Relaxed structures: I4/mcm Mo5Si3(110) on R-3m RbLaS2(10-11)

4 cells of Mo5Si3(110) on 4 of RbLaS2(10-11), with [001] along [2-31-1]; the film is strained by +4.4% and −4.9% in the plane and +0.7% along its normal. The learned potential PET-MAD placed the film on the substrate, for up to three pairs of terminations. DFT then relaxed up to 6 Å on each side of the interface, with the rest of the substrate held and the rest of the film rigid, and the same atoms of each slab alone.

The interface (20 La, 80 Mo, 20 Rb, 40 S and 48 Si atoms), relaxed in r2SCAN+rVV10:
208
Lattice="-6.4429 -7.7069 0 10.7382 -7.7069 0 0 0 46.08" pbc="T T F"
Rb -0.038 -10.45 7.135
Rb -2.185 -2.744 7.135
S -2.096 -8.156 8.011
S 6.494 -8.156 8.011
S 2.089 -8.224 8.051
S -0.058 -0.517 8.051
La -4.312 -6.811 9.031
La 4.278 -6.811 9.031
La 0.011 -6.701 9.088
La 8.602 -6.701 9.088
S 4.324 -12.657 9.912
S 2.177 -4.95 9.912
S -2.178 -4.888 9.86
S 6.413 -4.888 9.86
Rb -2.19 -10.181 10.688
Rb 2.19 -10.191 10.708
Rb 6.401 -10.181 10.688
Rb 0.042 -2.484 10.708
S -4.285 -7.721 11.672
S -0.01 -7.722 11.683
S 4.305 -7.721 11.672
S 8.58 -7.722 11.683
La 4.295 -13.655 12.598
La -2.148 -5.948 12.598
La 2.148 -5.948 12.598
La 6.443 -5.948 12.598
S 2.148 -11.948 13.576
S 6.443 -11.948 13.576
S 0 -4.242 13.576
S 4.295 -4.242 13.576
Rb 0 -9.502 14.434
Rb 4.295 -9.502 14.434
Rb 8.591 -9.502 14.434
Rb 2.148 -1.795 14.434
S 4.295 -14.763 15.291
S -2.148 -7.056 15.291
S 2.148 -7.056 15.291
S 6.443 -7.056 15.291
La 2.148 -13.057 16.269
La -4.295 -5.35 16.269
La 0 -5.35 16.269
La 4.295 -5.35 16.269
S 0 -11.35 17.247
S 4.295 -11.35 17.247
S -2.148 -3.643 17.247
S 2.148 -3.643 17.247
Rb -2.148 -8.904 18.105
Rb 2.148 -8.904 18.105
Rb 6.443 -8.904 18.105
Rb 0 -1.197 18.105
S -4.295 -6.458 18.962
S 0 -6.458 18.962
S 4.295 -6.458 18.962
S 8.591 -6.458 18.962
La -2.173 -4.756 19.899
La 4.254 -12.471 19.971
La 6.501 -4.754 19.955
La 2.169 -4.737 19.967
S 2.162 -10.789 20.725
S 6.402 -10.818 21.094
S 0.03 -3.136 21.068
S 4.315 -3.097 21.078
Rb 0.148 -8.43 21.456
Rb 8.65 -8.414 21.534
Rb 4.026 -8.364 21.62
Rb -4.335 -8.512 22.311
S 6.489 -6.111 22.538
S -2.058 -6.007 22.456
S 4.216 -13.804 22.573
S 2.111 -5.857 22.659
La 6.432 -12.346 23.6
La -0.088 -4.391 23.671
La 4.47 -4.436 23.66
S 0.708 -10.524 24.041
S 8.6 -10.235 24.153
Rb 5.895 -8.595 24.337
La 2.174 -12.924 24.363
Rb -0.899 -7.92 24.518
S 4.347 -11.24 25.208
S -3.116 -10.018 25.289
Si 0.76 -10.452 26.231
Si -4.563 -6.659 26.194
Si 3.961 -6.57 26.214
Si -1.415 -2.748 26.242
Si 2.404 -8.494 26.312
Si -2.877 -4.855 26.281
Si 0.186 -0.782 26.325
Si 5.704 -4.791 26.372
Mo 5.398 -12.193 27.263
Mo 3.167 -10.703 27.28
Mo -1.634 -10.314 27.331
Mo -3.839 -8.816 27.318
Si 2.657 -13.42 27.416
Mo 8.598 -8.312 27.444
Mo 1.554 -6.399 27.421
Mo -0.527 -4.869 27.381
Si 2.044 -3.839 27.404
Si 5.983 -9.446 27.488
Si -1.048 -7.524 27.502
Mo 6.444 -6.874 27.495
Mo 0.831 -11.987 28.344
Mo 7.77 -10.91 28.287
Mo 0.772 -8.959 28.317
Mo 3.993 -8.164 28.293
Mo -3.008 -6.286 28.344
Mo 4.019 -5.105 28.342
Mo 4.62 -14.669 28.358
Mo 0.274 -2.352 28.352
Si 6.078 -12.765 29.715
Mo 3.48 -12.393 29.704
Si -0.937 -10.894 29.726
Mo 5.101 -10.479 29.715
Si 2.537 -10.051 29.712
Si 9.221 -9.011 29.744
Mo -1.889 -8.581 29.726
Si -4.462 -8.175 29.73
Si 2.296 -7.039 29.729
Mo 8.369 -6.634 29.74
Si -1.248 -4.319 29.724
Mo 2.913 -2.784 29.705
Mo 6.674 -8.529 29.778
Mo -0.299 -6.631 29.767
Si 5.768 -6.187 29.762
Mo 1.346 -4.719 29.767
Mo 4.594 -14.719 31.119
Mo 0.779 -12.007 31.113
Mo 7.796 -10.882 31.113
Mo 0.822 -8.945 31.109
Mo 3.979 -8.168 31.111
Mo -2.995 -6.236 31.121
Mo 4.049 -5.086 31.117
Mo 0.232 -2.381 31.102
Si 2.674 -13.372 32.002
Si 5.895 -9.519 32.002
Si -1.084 -7.592 32.002
Si 2.137 -3.738 32.002
Mo 5.361 -12.196 32.125
Mo 3.214 -10.696 32.123
Mo -1.619 -10.269 32.125
Mo -3.766 -8.769 32.123
Mo 8.583 -8.342 32.125
Mo 6.435 -6.842 32.123
Mo 1.603 -6.415 32.125
Mo -0.545 -4.915 32.123
Si 0.798 -10.481 33.143
Si 4.02 -6.628 33.143
Si -2.96 -4.701 33.143
Si 0.261 -0.848 33.143
Si 2.408 -8.555 33.158
Si -4.572 -6.628 33.158
Si 5.629 -4.701 33.158
Si -1.351 -2.775 33.158
Mo 3.753 -14.122 34.184
Mo 1.602 -12.62 34.182
Mo 6.975 -10.268 34.184
Mo 4.824 -8.766 34.182
Mo -0.005 -8.342 34.184
Mo -2.156 -6.84 34.182
Mo 3.216 -4.488 34.184
Mo 1.065 -2.986 34.182
Si 4.285 -11.445 34.267
Si -2.695 -9.518 34.267
Si 7.506 -7.592 34.267
Si 0.526 -5.665 34.267
Mo 6.186 -12.81 35.187
Mo -0.794 -10.883 35.187
Mo 2.39 -10.077 35.193
Mo 9.407 -8.957 35.187
Mo -4.59 -8.151 35.193
Mo 2.427 -7.03 35.187
Mo 5.612 -6.224 35.193
Mo -1.368 -4.297 35.193
Si 4.404 -14.789 36.546
Si 0.946 -11.956 36.544
Si 7.625 -10.935 36.546
Si 0.646 -9.008 36.546
Si 4.168 -8.102 36.544
Si -2.812 -6.176 36.544
Si 3.867 -5.155 36.546
Si 0.409 -2.322 36.544
Mo 3.508 -12.402 36.566
Mo 5.063 -10.487 36.565
Mo -1.917 -8.56 36.565
Mo 6.73 -8.549 36.566
Mo -0.25 -6.622 36.566
Mo 8.285 -6.633 36.565
Mo 1.305 -4.707 36.565
Mo 2.971 -2.769 36.566
Mo 6.12 -12.852 37.923
Mo -0.86 -10.925 37.923
Mo 2.456 -10.037 37.922
Mo 9.341 -8.999 37.923
Mo -4.524 -8.11 37.922
Mo 2.361 -7.072 37.923
Mo 5.678 -6.183 37.922
Mo -1.302 -4.256 37.922
Mo 3.621 -14.142 38.769
Mo 1.727 -12.61 38.764
Mo 6.843 -10.288 38.769
Mo 4.949 -8.756 38.764
Mo -0.137 -8.361 38.769
Mo -2.031 -6.829 38.764
Mo 3.084 -4.508 38.769
Mo 1.19 -2.976 38.764
Si 4.285 -11.451 38.983
Si -2.695 -9.524 38.983
Si 7.506 -7.597 38.983
Si 0.526 -5.671 38.983

The strained slab of I4/mcm Mo5Si3(110) alone (80 Mo and 48 Si atoms), relaxed in r2SCAN+rVV10:
128
Lattice="-6.4429 -7.7069 0 10.7382 -7.7069 0 0 0 25.92" pbc="T T F"
Si 0.803 -10.489 6.708
Si 2.414 -8.562 6.704
Si -4.566 -6.635 6.704
Si 4.025 -6.636 6.708
Si -2.955 -4.709 6.708
Si 5.635 -4.708 6.704
Si -1.345 -2.781 6.704
Si 0.266 -0.855 6.708
Si 2.683 -13.379 7.634
Si 5.904 -9.525 7.634
Si -1.076 -7.598 7.634
Si 2.146 -3.745 7.634
Mo 5.394 -12.184 7.723
Mo 3.193 -10.72 7.723
Mo -1.586 -10.258 7.723
Mo -3.787 -8.793 7.723
Mo 8.616 -8.331 7.723
Mo 6.414 -6.866 7.723
Mo 1.636 -6.404 7.723
Mo -0.566 -4.939 7.723
Mo 4.552 -14.722 8.726
Mo 0.813 -12.036 8.726
Mo 7.774 -10.868 8.726
Mo 0.794 -8.941 8.726
Mo 4.034 -8.182 8.726
Mo -2.945 -6.255 8.726
Mo 4.015 -5.088 8.726
Mo 0.276 -2.402 8.726
Mo 3.459 -12.421 10.044
Mo 5.127 -10.483 10.044
Mo -1.852 -8.557 10.044
Mo 6.681 -8.567 10.044
Mo -0.299 -6.64 10.044
Mo 8.349 -6.63 10.044
Mo 1.369 -4.703 10.044
Mo 2.922 -2.787 10.044
Si 6.046 -12.805 10.064
Si -0.934 -10.879 10.064
Si 2.541 -10.098 10.064
Si 9.267 -8.952 10.064
Si -4.439 -8.171 10.064
Si 2.287 -7.025 10.064
Si 5.762 -6.245 10.064
Si -1.218 -4.318 10.064
Mo 4.598 -14.74 11.447
Mo 0.767 -12.016 11.446
Mo 7.82 -10.887 11.447
Mo 0.84 -8.96 11.447
Mo 3.989 -8.162 11.446
Mo -2.991 -6.236 11.446
Mo 4.061 -5.107 11.447
Mo 0.23 -2.382 11.446
Si 2.681 -13.379 12.329
Si 5.902 -9.525 12.329
Si -1.077 -7.598 12.329
Si 2.144 -3.745 12.329
Mo 3.221 -10.702 12.45
Mo -3.759 -8.776 12.45
Mo 6.442 -6.849 12.45
Mo -0.538 -4.922 12.45
Mo 5.368 -12.202 12.452
Mo -1.612 -10.276 12.452
Mo 8.589 -8.349 12.452
Mo 1.61 -6.422 12.452
Si 0.805 -10.488 13.47
Si 2.415 -8.562 13.485
Si -4.565 -6.635 13.485
Si 4.027 -6.635 13.47
Si -2.953 -4.708 13.47
Si 5.636 -4.708 13.485
Si -1.344 -2.781 13.485
Si 0.268 -0.854 13.47
Mo 3.76 -14.129 14.511
Mo 1.609 -12.626 14.509
Mo 6.981 -10.275 14.511
Mo 4.831 -8.773 14.509
Mo 0.002 -8.348 14.511
Mo -2.149 -6.846 14.509
Mo 3.223 -4.495 14.511
Mo 1.072 -2.993 14.509
Si 4.292 -11.452 14.594
Si -2.688 -9.525 14.594
Si 7.513 -7.598 14.594
Si 0.533 -5.672 14.594
Mo 6.193 -12.817 15.514
Mo -0.787 -10.89 15.514
Mo 2.397 -10.084 15.52
Mo 9.414 -8.963 15.514
Mo -4.583 -8.157 15.52
Mo 2.434 -7.037 15.514
Mo 5.618 -6.231 15.52
Mo -1.361 -4.304 15.52
Si 4.411 -14.796 16.873
Mo 3.515 -12.409 16.893
Si 0.953 -11.963 16.871
Si 7.632 -10.942 16.873
Mo 5.07 -10.494 16.892
Si 0.653 -9.015 16.873
Mo -1.91 -8.567 16.892
Mo 6.737 -8.556 16.893
Si 4.175 -8.109 16.871
Mo -0.243 -6.629 16.893
Mo 8.291 -6.64 16.892
Si -2.805 -6.182 16.871
Si 3.874 -5.162 16.873
Mo 1.312 -4.713 16.892
Mo 2.978 -2.776 16.893
Si 0.416 -2.329 16.871
Mo 6.126 -12.859 18.25
Mo -0.853 -10.932 18.25
Mo 2.463 -10.043 18.249
Mo 9.348 -9.005 18.25
Mo -4.517 -8.117 18.249
Mo 2.368 -7.079 18.25
Mo 5.685 -6.19 18.249
Mo -1.295 -4.263 18.249
Mo 3.628 -14.148 19.096
Mo 1.734 -12.616 19.091
Mo 6.849 -10.295 19.096
Mo 4.955 -8.763 19.091
Mo -0.13 -8.368 19.096
Mo -2.024 -6.836 19.091
Mo 3.091 -4.514 19.096
Mo 1.197 -2.982 19.091
Si 4.291 -11.457 19.31
Si -2.688 -9.531 19.31
Si 7.513 -7.604 19.31
Si 0.533 -5.677 19.31
